Relaxed structures from a DFT study of these cases:
- a single Cu adatom on TiN(111), with a full layer of O in the places of the next N
- a 2-atom Cu cluster on TiN(111), with a full layer of O in the places of the next N
- a 3-atom Cu cluster on TiN(111), with a full layer of O in the places of the next N
- a 4-atom Cu cluster on TiN(111), with a full layer of O in the places of the next N
- a 5-atom Cu cluster on TiN(111), with a full layer of O in the places of the next N
- a 6-atom Cu cluster on TiN(111), with a full layer of O in the places of the next N

They can include metastable forms and reference structures, such as a clean host or a free molecule. Learned potentials proposed many of the starting structures, and made any amorphous part.

A slab (Cu4N36O24Ti48), relaxed in PBEsol with the first 48 atoms held:
112
Lattice="10.3475 0 0 -5.1737 8.9612 0 0 0 27.7" pbc="T T F"
O 1.725 0 2
O 6.898 0 2
O -0.862 1.494 2
O 4.311 1.494 2
O 1.725 2.987 2
O 6.898 2.987 2
O -0.862 4.481 2
O 4.311 4.481 2
O -3.449 5.974 2
O 1.725 5.974 2
O -0.862 7.468 2
O 4.311 7.468 2
Ti 3.449 0 2.95
Ti 8.623 0 2.95
Ti 0.862 1.494 2.95
Ti 6.036 1.494 2.95
Ti -1.725 2.987 2.95
Ti 3.449 2.987 2.95
Ti 0.862 4.481 2.95
Ti 6.036 4.481 2.95
Ti -1.725 5.974 2.95
Ti 3.449 5.974 2.95
Ti -4.312 7.468 2.95
Ti 0.862 7.468 2.95
N 0 0 4.17
N 5.174 0 4.17
N 2.587 1.494 4.17
N 7.761 1.494 4.17
N 0 2.987 4.17
N 5.174 2.987 4.17
N -2.587 4.481 4.17
N 2.587 4.481 4.17
N 0 5.974 4.17
N 5.174 5.974 4.17
N -2.587 7.468 4.17
N 2.587 7.468 4.17
Ti 1.725 0 5.389
Ti 6.898 0 5.389
Ti -0.862 1.494 5.389
Ti 4.311 1.494 5.389
Ti 1.725 2.987 5.389
Ti 6.898 2.987 5.389
Ti -0.862 4.481 5.389
Ti 4.311 4.481 5.389
Ti -3.449 5.974 5.389
Ti 1.725 5.974 5.389
Ti -0.862 7.468 5.389
Ti 4.311 7.468 5.389
N 8.621 0 6.596
N 0.858 1.497 6.597
N 6.032 1.49 6.597
N 3.447 2.987 6.596
N 8.619 2.991 6.597
N 0.863 4.484 6.597
N 6.038 4.48 6.597
N -1.722 5.974 6.597
N 3.456 5.974 6.598
N -4.309 7.468 6.597
N 0.863 7.464 6.597
N -1.729 8.958 6.597
Ti 10.345 0 7.798
Ti 2.582 1.492 7.797
Ti 7.756 1.495 7.797
Ti -0.005 2.996 7.8
Ti 5.171 2.987 7.798
Ti -2.588 4.491 7.818
Ti 2.59 4.486 7.803
Ti -0.002 5.974 7.817
Ti 5.186 5.974 7.811
Ti -2.588 7.457 7.817
Ti 2.59 7.462 7.803
Ti -0.005 8.953 7.799
N 1.723 0.011 9.022
N 6.901 0.004 9.025
N -0.859 1.487 9.025
N 4.315 1.501 9.025
N 1.728 2.983 9.026
N 6.897 2.976 9.022
N -0.859 4.475 9.029
N 4.304 4.478 9.027
N 1.723 5.974 9.025
N 6.894 5.974 9.031
N -0.858 7.474 9.029
N 4.305 7.471 9.027
Ti 3.466 0.017 10.223
Ti -1.708 2.971 10.223
Ti 0.872 4.464 10.226
Ti 6.03 4.463 10.192
Ti -1.731 5.974 10.178
Ti 3.417 5.975 10.231
Ti -4.316 7.486 10.191
Ti 0.873 7.486 10.226
Ti 0.862 1.493 10.271
Ti 6.036 1.496 10.271
Ti 3.45 2.992 10.272
Ti 3.451 8.958 10.273
O -0.004 0.006 11.202
O 5.174 0.003 11.203
O 2.584 1.5 11.197
O 7.758 1.487 11.197
O 0.001 2.985 11.203
O 5.17 2.981 11.202
O 2.592 4.476 11.202
O 2.592 7.472 11.202
O 7.754 4.426 11.26
O 0.04 5.974 11.293
O 5.148 5.974 11.281
O -2.593 7.523 11.26
Cu 5.784 5.974 13.033
Cu -2.534 4.807 13.15
Cu -0.513 5.975 13.073
Cu -2.535 7.142 13.15

A slab (Cu4N36O24Ti48), relaxed in RPBE with the first 48 atoms held:
112
Lattice="10.3475 0 0 -5.1737 8.9612 0 0 0 27.7" pbc="T T F"
O 1.725 0 2
O 6.898 0 2
O -0.862 1.494 2
O 4.311 1.494 2
O 1.725 2.987 2
O 6.898 2.987 2
O -0.862 4.481 2
O 4.311 4.481 2
O -3.449 5.974 2
O 1.725 5.974 2
O -0.862 7.468 2
O 4.311 7.468 2
Ti 3.449 0 2.95
Ti 8.623 0 2.95
Ti 0.862 1.494 2.95
Ti 6.036 1.494 2.95
Ti -1.725 2.987 2.95
Ti 3.449 2.987 2.95
Ti 0.862 4.481 2.95
Ti 6.036 4.481 2.95
Ti -1.725 5.974 2.95
Ti 3.449 5.974 2.95
Ti -4.312 7.468 2.95
Ti 0.862 7.468 2.95
N 0 0 4.17
N 5.174 0 4.17
N 2.587 1.494 4.17
N 7.761 1.494 4.17
N 0 2.987 4.17
N 5.174 2.987 4.17
N -2.587 4.481 4.17
N 2.587 4.481 4.17
N 0 5.974 4.17
N 5.174 5.974 4.17
N -2.587 7.468 4.17
N 2.587 7.468 4.17
Ti 1.725 0 5.389
Ti 6.898 0 5.389
Ti -0.862 1.494 5.389
Ti 4.311 1.494 5.389
Ti 1.725 2.987 5.389
Ti 6.898 2.987 5.389
Ti -0.862 4.481 5.389
Ti 4.311 4.481 5.389
Ti -3.449 5.974 5.389
Ti 1.725 5.974 5.389
Ti -0.862 7.468 5.389
Ti 4.311 7.468 5.389
N 8.62 0.006 6.641
N 0.862 1.494 6.643
N 6.033 1.494 6.643
N -1.724 2.99 6.643
N 3.451 2.985 6.643
N 0.869 4.481 6.641
N 6.036 4.481 6.64
N -1.723 5.971 6.643
N 3.451 5.977 6.643
N 0.862 7.468 6.643
N 6.033 7.467 6.643
N -1.728 8.956 6.641
Ti 5.166 0.001 7.878
Ti 10.34 0 7.878
Ti 2.591 1.487 7.878
Ti 7.755 1.502 7.882
Ti 0.003 2.994 7.878
Ti 5.179 2.997 7.885
Ti 2.597 4.481 7.882
Ti 7.749 4.481 7.885
Ti 0.003 5.967 7.878
Ti 5.179 5.965 7.885
Ti -2.592 7.459 7.882
Ti 2.591 7.474 7.878
N 1.729 0.007 9.134
N -0.859 1.487 9.134
N 4.308 1.488 9.134
N 1.717 2.988 9.135
N 6.901 2.984 9.132
N -0.856 4.481 9.134
N 4.307 4.481 9.132
N -3.447 5.978 9.132
N 1.717 5.974 9.135
N -0.859 7.475 9.134
N 4.309 7.473 9.134
N 1.729 8.955 9.135
Ti 6.045 1.475 10.344
Ti -1.712 2.97 10.343
Ti 3.428 2.985 10.343
Ti 6.036 4.481 10.298
Ti -1.711 5.994 10.345
Ti 3.428 5.977 10.344
Ti -4.302 7.488 10.344
Ti 8.62 0.006 10.419
Ti 0.863 1.495 10.404
Ti 0.869 4.482 10.419
Ti 0.863 7.469 10.401
Ti -1.726 8.957 10.418
O 10.342 0.004 11.372
O 2.586 1.488 11.372
O 7.76 1.496 11.373
O 0.006 2.99 11.372
O 2.589 4.481 11.373
O 0.005 5.971 11.372
O -2.588 7.465 11.373
O 2.587 7.474 11.372
O -0.005 8.958 11.373
O 5.156 2.956 11.46
O -2.55 4.481 11.46
O 5.156 6.006 11.46
Cu 5.332 3.262 13.342
Cu 7.444 4.48 13.342
Cu 5.332 5.7 13.342
Cu 6.036 4.481 15.295

A slab (Cu4N36O24Ti48), relaxed in PBEsol with the first 48 atoms held:
112
Lattice="10.3475 0 0 -5.1737 8.9612 0 0 0 27.7" pbc="T T F"
O 1.725 0 2
O 6.898 0 2
O -0.862 1.494 2
O 4.311 1.494 2
O 1.725 2.987 2
O 6.898 2.987 2
O -0.862 4.481 2
O 4.311 4.481 2
O -3.449 5.974 2
O 1.725 5.974 2
O -0.862 7.468 2
O 4.311 7.468 2
Ti 3.449 0 2.95
Ti 8.623 0 2.95
Ti 0.862 1.494 2.95
Ti 6.036 1.494 2.95
Ti -1.725 2.987 2.95
Ti 3.449 2.987 2.95
Ti 0.862 4.481 2.95
Ti 6.036 4.481 2.95
Ti -1.725 5.974 2.95
Ti 3.449 5.974 2.95
Ti -4.312 7.468 2.95
Ti 0.862 7.468 2.95
N 0 0 4.17
N 5.174 0 4.17
N 2.587 1.494 4.17
N 7.761 1.494 4.17
N 0 2.987 4.17
N 5.174 2.987 4.17
N -2.587 4.481 4.17
N 2.587 4.481 4.17
N 0 5.974 4.17
N 5.174 5.974 4.17
N -2.587 7.468 4.17
N 2.587 7.468 4.17
Ti 1.725 0 5.389
Ti 6.898 0 5.389
Ti -0.862 1.494 5.389
Ti 4.311 1.494 5.389
Ti 1.725 2.987 5.389
Ti 6.898 2.987 5.389
Ti -0.862 4.481 5.389
Ti 4.311 4.481 5.389
Ti -3.449 5.974 5.389
Ti 1.725 5.974 5.389
Ti -0.862 7.468 5.389
Ti 4.311 7.468 5.389
N 8.62 0.006 6.595
N 0.863 1.494 6.596
N 6.033 1.495 6.597
N -1.723 2.991 6.597
N 3.452 2.985 6.597
N 0.869 4.481 6.595
N 6.036 4.481 6.594
N -1.723 5.971 6.597
N 3.451 5.977 6.597
N 0.862 7.468 6.596
N 6.033 7.467 6.597
N -1.728 8.956 6.595
Ti 5.165 0.001 7.802
Ti 10.339 0.002 7.801
Ti 2.591 1.487 7.801
Ti 7.756 1.503 7.807
Ti 0.005 2.994 7.801
Ti 5.18 2.998 7.811
Ti 2.597 4.481 7.807
Ti 7.749 4.481 7.81
Ti 0.005 5.968 7.802
Ti 5.179 5.965 7.81
Ti -2.591 7.459 7.806
Ti 2.591 7.476 7.802
N 1.729 0.008 9.026
N -0.858 1.486 9.027
N 4.308 1.489 9.026
N 1.716 2.988 9.027
N 6.901 2.983 9.025
N -0.856 4.481 9.026
N 4.306 4.482 9.025
N -3.446 5.979 9.025
N 1.716 5.974 9.027
N -0.858 7.476 9.027
N 4.309 7.474 9.026
N 1.73 8.955 9.027
Ti 6.048 1.472 10.208
Ti -1.709 2.968 10.206
Ti 3.425 2.986 10.206
Ti 6.037 4.482 10.159
Ti -1.708 5.999 10.209
Ti 3.424 5.978 10.207
Ti -4.299 7.493 10.207
Ti 8.62 0.006 10.284
Ti 0.863 1.496 10.265
Ti 0.869 4.483 10.284
Ti 0.863 7.47 10.262
Ti -1.725 8.959 10.281
O 10.341 0.004 11.202
O 2.586 1.486 11.202
O 7.76 1.496 11.206
O 0.007 2.991 11.202
O 2.589 4.481 11.206
O 0.006 5.971 11.202
O -2.589 7.465 11.206
O 2.588 7.475 11.202
O -0.006 8.957 11.202
O 5.151 2.947 11.28
O -2.54 4.481 11.28
O 5.151 6.015 11.28
Cu 5.352 3.297 13.086
Cu 7.403 4.48 13.086
Cu 5.353 5.665 13.086
Cu 6.036 4.481 14.978

A slab (Cu5N36O24Ti48, net moment 0.4 μB), relaxed in r2SCAN+rVV10 with the first 48 atoms held:
113
Lattice="10.3475 0 0 -5.1737 8.9612 0 0 0 27.7" pbc="T T F"
O 1.725 0 2
O 6.898 0 2
O -0.862 1.494 2
O 4.311 1.494 2
O 1.725 2.987 2
O 6.898 2.987 2
O -0.862 4.481 2
O 4.311 4.481 2
O -3.449 5.974 2
O 1.725 5.974 2
O -0.862 7.468 2
O 4.311 7.468 2
Ti 3.449 0 2.95
Ti 8.623 0 2.95
Ti 0.862 1.494 2.95
Ti 6.036 1.494 2.95
Ti -1.725 2.987 2.95
Ti 3.449 2.987 2.95
Ti 0.862 4.481 2.95
Ti 6.036 4.481 2.95
Ti -1.725 5.974 2.95
Ti 3.449 5.974 2.95
Ti -4.312 7.468 2.95
Ti 0.862 7.468 2.95
N 0 0 4.17
N 5.174 0 4.17
N 2.587 1.494 4.17
N 7.761 1.494 4.17
N 0 2.987 4.17
N 5.174 2.987 4.17
N -2.587 4.481 4.17
N 2.587 4.481 4.17
N 0 5.974 4.17
N 5.174 5.974 4.17
N -2.587 7.468 4.17
N 2.587 7.468 4.17
Ti 1.725 0 5.389
Ti 6.898 0 5.389
Ti -0.862 1.494 5.389
Ti 4.311 1.494 5.389
Ti 1.725 2.987 5.389
Ti 6.898 2.987 5.389
Ti -0.862 4.481 5.389
Ti 4.311 4.481 5.389
Ti -3.449 5.974 5.389
Ti 1.725 5.974 5.389
Ti -0.862 7.468 5.389
Ti 4.311 7.468 5.389
N 8.622 0.001 6.608
N 0.865 1.495 6.61
N 6.035 1.49 6.608
N -1.722 2.986 6.608
N 3.452 2.988 6.609
N 0.864 4.481 6.609
N 6.037 4.478 6.608
N -1.728 5.971 6.609
N 3.446 5.975 6.609
N -4.311 7.47 6.609
N 0.858 7.465 6.61
N -1.727 8.959 6.609
Ti -0.002 0.004 7.814
Ti 2.594 1.492 7.826
Ti 7.757 1.498 7.828
Ti 0.004 2.99 7.82
Ti 5.181 2.981 7.829
Ti 2.588 4.477 7.828
Ti 7.76 4.47 7.828
Ti -0.006 5.966 7.826
Ti 5.172 5.973 7.808
Ti -2.587 7.463 7.828
Ti 2.582 7.47 7.813
Ti -0.007 8.959 7.821
N -0.856 1.488 9.052
N 4.308 1.49 9.066
N 1.72 2.987 9.061
N 6.894 2.993 9.05
N -0.859 4.482 9.066
N 4.301 4.487 9.056
N -3.451 5.985 9.056
N 1.727 5.967 9.06
N -0.861 7.471 9.061
N 4.313 7.463 9.059
N -3.446 8.955 9.06
N 1.725 8.952 9.052
Ti 6.049 1.499 10.225
Ti 8.611 2.978 10.224
Ti 6.02 4.509 10.228
Ti 3.45 0.001 10.299
Ti 8.624 -0.001 10.294
Ti 0.88 1.485 10.272
Ti 3.427 2.984 10.282
Ti 0.862 4.482 10.3
Ti -1.711 5.992 10.283
Ti 3.444 5.975 10.319
Ti 0.862 7.449 10.27
Ti -4.308 7.473 10.319
O 10.34 0.002 11.242
O 2.595 1.491 11.247
O 7.777 1.464 11.218
O 2.589 4.485 11.243
O -0.003 5.965 11.247
O 5.167 5.985 11.238
O -2.593 7.466 11.243
O 2.588 7.474 11.242
O 0.021 2.959 11.323
O 5.153 3.026 11.297
O 7.736 4.517 11.297
O 0.013 8.928 11.323
Cu 5.878 0.385 13.085
Cu -0.688 2.572 13.085
Cu 5.676 2.665 13.099
Cu 7.784 3.885 13.1
Cu 7.611 1.752 14.06

A slab (Cu5N36O24Ti48, net moment 0.4 μB), relaxed in r2SCAN+rVV10 with the first 48 atoms held:
113
Lattice="10.3475 0 0 -5.1737 8.9612 0 0 0 27.7" pbc="T T F"
O 1.725 0 2
O 6.898 0 2
O -0.862 1.494 2
O 4.311 1.494 2
O 1.725 2.987 2
O 6.898 2.987 2
O -0.862 4.481 2
O 4.311 4.481 2
O -3.449 5.974 2
O 1.725 5.974 2
O -0.862 7.468 2
O 4.311 7.468 2
Ti 3.449 0 2.95
Ti 8.623 0 2.95
Ti 0.862 1.494 2.95
Ti 6.036 1.494 2.95
Ti -1.725 2.987 2.95
Ti 3.449 2.987 2.95
Ti 0.862 4.481 2.95
Ti 6.036 4.481 2.95
Ti -1.725 5.974 2.95
Ti 3.449 5.974 2.95
Ti -4.312 7.468 2.95
Ti 0.862 7.468 2.95
N 0 0 4.17
N 5.174 0 4.17
N 2.587 1.494 4.17
N 7.761 1.494 4.17
N 0 2.987 4.17
N 5.174 2.987 4.17
N -2.587 4.481 4.17
N 2.587 4.481 4.17
N 0 5.974 4.17
N 5.174 5.974 4.17
N -2.587 7.468 4.17
N 2.587 7.468 4.17
Ti 1.725 0 5.389
Ti 6.898 0 5.389
Ti -0.862 1.494 5.389
Ti 4.311 1.494 5.389
Ti 1.725 2.987 5.389
Ti 6.898 2.987 5.389
Ti -0.862 4.481 5.389
Ti 4.311 4.481 5.389
Ti -3.449 5.974 5.389
Ti 1.725 5.974 5.389
Ti -0.862 7.468 5.389
Ti 4.311 7.468 5.389
N 8.62 0.002 6.61
N 0.862 1.497 6.61
N 6.032 1.492 6.61
N -1.726 2.989 6.609
N 3.449 2.986 6.61
N 0.865 4.482 6.61
N 6.036 4.477 6.61
N -1.722 5.972 6.609
N 3.454 5.975 6.61
N -4.311 7.466 6.61
N 0.863 7.467 6.61
N -1.728 8.957 6.61
Ti -0.001 0.001 7.811
Ti 2.588 1.489 7.824
Ti 7.755 1.497 7.819
Ti -0.002 2.992 7.819
Ti 5.17 2.985 7.825
Ti -2.59 4.486 7.838
Ti 2.594 4.482 7.826
Ti 0.002 5.976 7.823
Ti 5.184 5.967 7.833
Ti -2.587 7.455 7.833
Ti 2.589 7.465 7.824
Ti -0.005 8.956 7.826
N 1.723 0.011 9.056
N 4.312 1.495 9.06
N 9.488 1.487 9.061
N 1.726 2.981 9.06
N 6.898 2.978 9.057
N -0.855 4.476 9.056
N 4.308 4.479 9.065
N -3.453 5.98 9.055
N 1.723 5.974 9.059
N -0.859 7.47 9.065
N 4.302 7.474 9.057
N 1.729 8.957 9.06
Ti 6.048 4.487 10.223
Ti -1.736 5.966 10.224
Ti -4.323 7.489 10.234
Ti 3.463 0.018 10.282
Ti 8.618 0.003 10.323
Ti 0.861 1.499 10.323
Ti 6.036 1.479 10.277
Ti -1.723 2.982 10.282
Ti 3.442 2.988 10.29
Ti 0.875 4.472 10.276
Ti 3.429 5.971 10.283
Ti 0.868 7.475 10.289
O -0.005 0.009 11.241
O 2.578 1.49 11.243
O 7.76 1.495 11.245
O -0.001 2.987 11.244
O 2.593 4.479 11.248
O 2.591 7.47 11.245
O -0.004 8.952 11.248
O 5.17 2.953 11.321
O -2.565 4.447 11.272
O 0.032 5.962 11.319
O 5.152 6.015 11.298
O -2.611 7.506 11.299
Cu 5.676 3.418 13.107
Cu 5.635 5.736 13.145
Cu -0.585 5.793 13.121
Cu -2.584 6.969 13.151
Cu -2.657 4.651 13.437

A slab (Cu5N36O24Ti48, net moment 0.7 μB), relaxed in r2SCAN+rVV10 with the first 48 atoms held:
113
Lattice="10.3475 0 0 -5.1737 8.9612 0 0 0 27.7" pbc="T T F"
O 1.725 0 2
O 6.898 0 2
O -0.862 1.494 2
O 4.311 1.494 2
O 1.725 2.987 2
O 6.898 2.987 2
O -0.862 4.481 2
O 4.311 4.481 2
O -3.449 5.974 2
O 1.725 5.974 2
O -0.862 7.468 2
O 4.311 7.468 2
Ti 3.449 0 2.95
Ti 8.623 0 2.95
Ti 0.862 1.494 2.95
Ti 6.036 1.494 2.95
Ti -1.725 2.987 2.95
Ti 3.449 2.987 2.95
Ti 0.862 4.481 2.95
Ti 6.036 4.481 2.95
Ti -1.725 5.974 2.95
Ti 3.449 5.974 2.95
Ti -4.312 7.468 2.95
Ti 0.862 7.468 2.95
N 0 0 4.17
N 5.174 0 4.17
N 2.587 1.494 4.17
N 7.761 1.494 4.17
N 0 2.987 4.17
N 5.174 2.987 4.17
N -2.587 4.481 4.17
N 2.587 4.481 4.17
N 0 5.974 4.17
N 5.174 5.974 4.17
N -2.587 7.468 4.17
N 2.587 7.468 4.17
Ti 1.725 0 5.389
Ti 6.898 0 5.389
Ti -0.862 1.494 5.389
Ti 4.311 1.494 5.389
Ti 1.725 2.987 5.389
Ti 6.898 2.987 5.389
Ti -0.862 4.481 5.389
Ti 4.311 4.481 5.389
Ti -3.449 5.974 5.389
Ti 1.725 5.974 5.389
Ti -0.862 7.468 5.389
Ti 4.311 7.468 5.389
N 3.449 0.002 6.61
N 0.863 1.497 6.611
N 6.037 1.49 6.611
N 3.454 2.988 6.61
N 8.622 2.985 6.608
N 0.863 4.479 6.61
N 6.039 4.483 6.611
N -1.727 5.974 6.61
N 3.451 5.975 6.61
N -4.313 7.472 6.609
N 0.859 7.462 6.609
N 3.446 8.96 6.611
Ti 10.342 0.007 7.822
Ti 2.589 1.5 7.823
Ti 7.763 1.498 7.83
Ti -0.01 2.992 7.835
Ti 5.182 2.986 7.821
Ti -2.578 4.474 7.835
Ti 2.589 4.479 7.824
Ti -0.006 5.965 7.825
Ti 5.178 5.979 7.822
Ti -2.589 7.469 7.824
Ti 2.578 7.464 7.826
Ti 0.002 8.952 7.826
N 6.9 0.003 9.06
N 4.305 1.493 9.064
N 9.487 1.486 9.059
N 1.733 2.982 9.057
N 6.891 2.986 9.059
N -0.859 4.487 9.059
N 4.302 4.48 9.062
N 1.731 5.982 9.061
N 6.889 5.979 9.057
N -0.859 7.477 9.061
N 4.314 7.462 9.064
N -3.445 8.953 9.062
Ti -1.724 2.989 10.212
Ti 0.881 4.485 10.224
Ti -1.731 5.993 10.225
Ti 3.452 -0.001 10.321
Ti 0.872 1.472 10.262
Ti 6.016 1.496 10.269
Ti 3.448 2.991 10.324
Ti 6.012 4.479 10.261
Ti 3.447 5.978 10.322
Ti -4.308 7.469 10.323
Ti 0.873 7.487 10.289
Ti 3.461 8.946 10.268
O 0 0.001 11.247
O 2.591 1.495 11.245
O 5.174 2.988 11.247
O 2.591 4.481 11.248
O 5.173 5.979 11.245
O -2.589 7.471 11.248
O 2.585 7.463 11.249
O -0.003 8.958 11.249
O 7.748 1.472 11.318
O 0.035 2.97 11.299
O 7.728 4.503 11.299
O 0.007 5.987 11.316
Cu -0.261 5.523 13.147
Cu 7.976 1.868 13.15
Cu -0.277 3.142 13.163
Cu -2.315 4.318 13.163
Cu -1.675 3.074 15.01

A slab (Cu5N36O24Ti48, net moment 0.7 μB), relaxed in r2SCAN+rVV10 with the first 48 atoms held:
113
Lattice="10.3475 0 0 -5.1737 8.9612 0 0 0 27.7" pbc="T T F"
O 1.725 0 2
O 6.898 0 2
O -0.862 1.494 2
O 4.311 1.494 2
O 1.725 2.987 2
O 6.898 2.987 2
O -0.862 4.481 2
O 4.311 4.481 2
O -3.449 5.974 2
O 1.725 5.974 2
O -0.862 7.468 2
O 4.311 7.468 2
Ti 3.449 0 2.95
Ti 8.623 0 2.95
Ti 0.862 1.494 2.95
Ti 6.036 1.494 2.95
Ti -1.725 2.987 2.95
Ti 3.449 2.987 2.95
Ti 0.862 4.481 2.95
Ti 6.036 4.481 2.95
Ti -1.725 5.974 2.95
Ti 3.449 5.974 2.95
Ti -4.312 7.468 2.95
Ti 0.862 7.468 2.95
N 0 0 4.17
N 5.174 0 4.17
N 2.587 1.494 4.17
N 7.761 1.494 4.17
N 0 2.987 4.17
N 5.174 2.987 4.17
N -2.587 4.481 4.17
N 2.587 4.481 4.17
N 0 5.974 4.17
N 5.174 5.974 4.17
N -2.587 7.468 4.17
N 2.587 7.468 4.17
Ti 1.725 0 5.389
Ti 6.898 0 5.389
Ti -0.862 1.494 5.389
Ti 4.311 1.494 5.389
Ti 1.725 2.987 5.389
Ti 6.898 2.987 5.389
Ti -0.862 4.481 5.389
Ti 4.311 4.481 5.389
Ti -3.449 5.974 5.389
Ti 1.725 5.974 5.389
Ti -0.862 7.468 5.389
Ti 4.311 7.468 5.389
N 3.448 0.002 6.61
N 0.859 1.49 6.609
N 6.033 1.497 6.609
N 3.446 2.988 6.61
N 8.622 2.986 6.61
N 0.863 4.479 6.61
N 6.039 4.483 6.611
N -1.718 5.974 6.61
N 3.452 5.974 6.609
N -4.308 7.465 6.611
N 0.864 7.47 6.61
N 3.446 8.96 6.61
Ti 5.173 0.003 7.824
Ti 2.58 1.495 7.823
Ti 7.754 1.492 7.823
Ti -0.001 2.985 7.824
Ti 5.171 2.996 7.821
Ti -2.579 4.486 7.826
Ti 2.587 4.491 7.834
Ti 0.011 5.974 7.825
Ti 5.17 5.974 7.829
Ti -2.579 7.463 7.826
Ti 2.587 7.457 7.834
Ti 5.17 8.953 7.821
N 1.728 0.005 9.064
N 6.899 0.01 9.057
N -0.857 1.501 9.062
N 4.316 1.486 9.062
N 1.725 2.978 9.057
N 6.902 2.983 9.064
N -0.872 4.479 9.061
N 4.317 4.475 9.059
N 1.718 5.974 9.058
N 6.895 5.974 9.061
N -0.872 7.47 9.061
N 4.317 7.473 9.059
Ti 0.85 4.465 10.225
Ti 3.448 5.974 10.21
Ti 0.85 7.483 10.225
Ti 8.638 0.021 10.263
Ti 0.861 1.497 10.319
Ti 6.035 1.491 10.319
Ti -1.724 2.991 10.322
Ti 3.464 2.966 10.263
Ti 6.045 4.462 10.271
Ti -1.746 5.974 10.286
Ti -4.303 7.487 10.271
Ti -1.724 8.958 10.323
O 5.172 0.004 11.248
O 2.584 1.491 11.245
O 7.758 1.497 11.245
O -0.002 2.984 11.248
O 5.173 2.988 11.246
O -2.583 4.479 11.249
O -2.583 7.469 11.249
O 5.173 8.96 11.246
O 2.584 4.441 11.298
O -0.014 5.974 11.315
O 5.2 5.974 11.318
O 2.584 7.507 11.297
Cu 0.519 5.975 13.149
Cu 2.589 4.797 13.161
Cu 4.737 5.974 13.15
Cu 2.589 7.152 13.161
Cu 3.338 5.975 15.009

A slab (Cu5N36O24Ti48), relaxed in RPBE with the first 48 atoms held:
113
Lattice="10.3475 0 0 -5.1737 8.9612 0 0 0 27.7" pbc="T T F"
O 1.725 0 2
O 6.898 0 2
O -0.862 1.494 2
O 4.311 1.494 2
O 1.725 2.987 2
O 6.898 2.987 2
O -0.862 4.481 2
O 4.311 4.481 2
O -3.449 5.974 2
O 1.725 5.974 2
O -0.862 7.468 2
O 4.311 7.468 2
Ti 3.449 0 2.95
Ti 8.623 0 2.95
Ti 0.862 1.494 2.95
Ti 6.036 1.494 2.95
Ti -1.725 2.987 2.95
Ti 3.449 2.987 2.95
Ti 0.862 4.481 2.95
Ti 6.036 4.481 2.95
Ti -1.725 5.974 2.95
Ti 3.449 5.974 2.95
Ti -4.312 7.468 2.95
Ti 0.862 7.468 2.95
N 0 0 4.17
N 5.174 0 4.17
N 2.587 1.494 4.17
N 7.761 1.494 4.17
N 0 2.987 4.17
N 5.174 2.987 4.17
N -2.587 4.481 4.17
N 2.587 4.481 4.17
N 0 5.974 4.17
N 5.174 5.974 4.17
N -2.587 7.468 4.17
N 2.587 7.468 4.17
Ti 1.725 0 5.389
Ti 6.898 0 5.389
Ti -0.862 1.494 5.389
Ti 4.311 1.494 5.389
Ti 1.725 2.987 5.389
Ti 6.898 2.987 5.389
Ti -0.862 4.481 5.389
Ti 4.311 4.481 5.389
Ti -3.449 5.974 5.389
Ti 1.725 5.974 5.389
Ti -0.862 7.468 5.389
Ti 4.311 7.468 5.389
N 8.622 0.001 6.641
N 0.866 1.496 6.643
N 6.035 1.49 6.64
N -1.721 2.986 6.64
N 3.452 2.988 6.642
N 0.864 4.482 6.643
N 6.037 4.478 6.641
N -1.727 5.972 6.642
N 3.446 5.975 6.643
N -4.31 7.47 6.643
N 0.859 7.466 6.643
N -1.726 8.96 6.643
Ti 0 0.005 7.87
Ti 2.595 1.494 7.885
Ti 7.758 1.498 7.882
Ti 0.004 2.991 7.878
Ti 5.18 2.982 7.88
Ti 2.589 4.476 7.884
Ti 7.762 4.473 7.88
Ti -0.004 5.968 7.885
Ti 5.175 5.973 7.865
Ti -2.584 7.463 7.884
Ti 2.583 7.47 7.87
Ti -0.006 8.96 7.878
N -0.856 1.488 9.127
N 4.308 1.491 9.14
N 1.72 2.988 9.138
N 6.895 2.993 9.123
N -0.858 4.482 9.14
N 4.303 4.486 9.131
N -3.45 5.984 9.131
N 1.727 5.969 9.137
N -0.861 7.472 9.138
N 4.314 7.464 9.132
N -3.446 8.957 9.137
N 1.726 8.953 9.127
Ti 6.047 1.498 10.32
Ti 8.614 2.98 10.32
Ti 6.025 4.501 10.323
Ti 3.452 0.002 10.394
Ti 8.621 0.004 10.384
Ti 0.875 1.492 10.372
Ti 3.432 2.983 10.372
Ti 0.86 4.48 10.394
Ti -1.711 5.987 10.373
Ti 3.443 5.974 10.414
Ti -4.307 7.474 10.413
Ti 0.858 7.456 10.372
O 7.772 1.475 11.339
O 2.592 1.492 11.374
O 5.161 3.018 11.432
O 2.592 4.485 11.372
O 7.741 4.508 11.432
O -0.001 5.969 11.374
O 5.168 5.983 11.362
O -2.592 7.466 11.372
O 2.592 7.471 11.365
O 5.169 8.958 11.366
O 0.006 2.96 11.467
O 0.021 8.942 11.467
Cu 5.593 2.718 13.339
Cu 7.784 3.982 13.34
Cu 5.777 0.377 13.383
Cu -0.628 2.652 13.382
Cu 7.571 1.823 14.381
